Relaxed structures: AlAs0.6875Sb0.3125/Al0.9375Ga0.0625P0.625Sb0.375 on GaAs(001)

Each layer is strained to the substrate's lattice, and an alloy is one quasirandom cell.

Bulk Al0.9375Ga0.0625P0.625Sb0.375, strained in its (001) plane (15 Al, 1 Ga, 10 P and 6 Sb atoms), relaxed in r2SCAN+rVV10:
32
Lattice="7.9917 0 0 0 7.9917 0 0 0 11.5493" pbc="T T T"
Al 7.99 4.183 0.526
Al 3.99 3.967 0.716
Al 7.991 7.839 0.814
Al 3.992 7.974 0.99
Sb 1.928 4.031 2.249
Sb 6.056 4.033 2.247
P 1.94 7.924 2.256
P 6.047 7.926 2.255
Al 1.82 1.842 3.655
Al 6.168 1.844 3.658
Al 1.99 6.12 3.81
Al 6.001 6.122 3.809
Sb 3.991 1.979 5.116
P 0 6.034 5.134
P 3.996 6.049 5.132
P 0.001 1.952 5.155
Al 0.004 4.014 6.444
Al 0.003 7.973 6.496
Al 3.995 4.166 6.577
Al 3.995 7.854 6.632
P 1.956 4.062 7.858
P 6.04 4.052 7.853
P 1.955 7.945 7.854
P 6.04 7.945 7.852
Al 1.986 1.988 9.091
Al 6.005 1.984 9.095
Al 6.144 6.022 9.249
Ga 1.867 6.029 9.274
Sb 3.993 1.904 10.741
P 7.988 6.084 10.727
Sb 0.001 1.948 10.759
Sb 4.003 6.047 10.761

A superlattice of the two layers (47 Al, 18 As, 1 Ga, 15 P and 15 Sb atoms), relaxed in r2SCAN:
96
Lattice="7.9917 0 0 0 7.9917 0 0 0 35.2699" pbc="T T T"
Al 0.006 4.004 0.783
Al 0.078 7.979 0.775
Al 3.994 4.132 0.877
Al 3.894 7.87 0.868
As 1.977 4.024 2.285
As 6.016 4.03 2.289
As 1.962 7.968 2.318
Sb 6.006 7.974 2.352
Al 1.996 1.997 3.705
Al 5.988 2.114 3.824
Al 1.975 6 3.766
Al 6.01 5.891 3.888
As 0.034 2.001 5.192
As 3.954 2.002 5.196
As 0.037 5.996 5.26
As 3.955 5.995 5.25
Al 0.1 3.982 6.618
Al 3.883 3.972 6.636
Al 0.008 0.019 6.676
Al 3.986 0.031 6.692
As 1.984 0.029 8.144
As 6.008 0.046 8.132
As 1.978 3.961 8.139
Sb 6 3.973 8.159
Al 1.993 5.972 9.514
Al 1.915 2.015 9.625
Al 5.99 6.115 9.633
Al 6.101 1.902 9.746
As 0.053 2.019 11.235
Sb 3.966 2.016 11.233
Sb 0.037 5.975 11.23
Sb 3.95 5.967 11.236
Al 0.13 0.098 12.73
Al 3.845 0.001 12.833
Al 0.003 3.902 12.848
Al 4.002 3.982 12.95
As 1.959 0.022 14.335
Sb 6.01 0.015 14.25
As 1.978 3.968 14.355
As 6.021 3.961 14.362
Al 1.986 6.013 15.75
Al 1.991 1.971 15.81
Al 6 5.938 15.819
Al 5.997 2.031 15.88
As 3.975 6.039 17.223
As 0.017 6.051 17.203
As 0.018 1.941 17.28
As 3.975 1.934 17.268
Al 0.023 4.029 18.535
Al 3.97 3.995 18.561
Al 0.002 7.95 18.782
Al 3.994 7.975 18.806
Sb 1.981 4.019 20.204
Sb 6.008 4.02 20.158
P 1.979 7.949 20.166
P 6.013 7.952 20.161
Al 1.86 1.837 21.609
Al 6.13 1.849 21.596
Al 1.998 6.136 21.725
Al 5.997 6.127 21.709
P 7.99 6.039 23.046
Sb 3.996 1.975 23.103
P 7.989 1.951 23.067
P 4.001 6.055 23.063
Al 0.005 4.017 24.374
Al 0.002 7.975 24.426
Al 3.997 4.178 24.529
Al 3.999 7.843 24.59
P 1.953 4.064 25.807
P 6.046 4.055 25.803
P 1.951 7.944 25.805
P 6.048 7.942 25.803
Al 6.008 1.982 27.05
Al 1.985 1.988 27.052
Ga 1.867 6.031 27.235
Al 6.148 6.023 27.208
Sb 3.998 1.894 28.705
Sb 7.99 1.946 28.727
Sb 4.008 6.042 28.729
P 7.985 6.086 28.693
Al 7.976 4.185 30.04
Al 4.005 3.958 30.235
Al 0 7.834 30.342
Al 3.994 7.966 30.519
Sb 1.925 4.032 31.743
Sb 6.062 4.035 31.79
P 1.939 7.916 31.794
P 6.052 7.918 31.799
Al 6.182 1.838 33.2
Al 1.817 1.858 33.166
Al 1.987 6.091 33.34
Al 6.001 6.119 33.374
Sb 3.986 1.986 34.621
P 0.021 1.961 34.705
P 0.014 6.017 34.704
P 3.977 6.022 34.689
